Relaxed crystal structures

Co3BeSi2 (P-3m1), relaxed in PBE:
{"group": "P-3m1", "cell": {"a": 3.839, "c": 4.726}, "sites": [["Be", "1a", 0, 0, 0], ["Co", "1b", 0, 0, 0.5], ["Si", "2d", "1/3", "2/3", 0.6839], ["Co", "2d", "1/3", "2/3", 0.1733]]}

Co3BeGa2 (P-3m1), relaxed in PBE:
{"group": "P-3m1", "cell": {"a": 3.952, "c": 4.869}, "sites": [["Be", "1a", 0, 0, 0], ["Co", "1b", 0, 0, 0.5], ["Ga", "2d", "1/3", "2/3", 0.6773], ["Co", "2d", "1/3", "2/3", 0.1626]]}

FeCo3Ni2 (Pmm2), relaxed in PBE:
{"group": "Pmm2", "cell": {"a": 2.496, "b": 12.203, "c": 4.342}, "sites": [["Co", "1a", 0, 0, 0], ["Co", "1c", 0.5, 0, 0.4985], ["Co", "2g", 0, 0.1651, 0.3322], ["Co", "2h", 0.5, 0.1641, 0.8298], ["Fe", "2g", 0, 0.3328, -0.0051], ["Ni", "2h", 0.5, 0.3313, 0.4962], ["Ni", "1b", 0, 0.5, 0.6636], ["Ni", "1d", 0.5, 0.5, 0.1694]]}
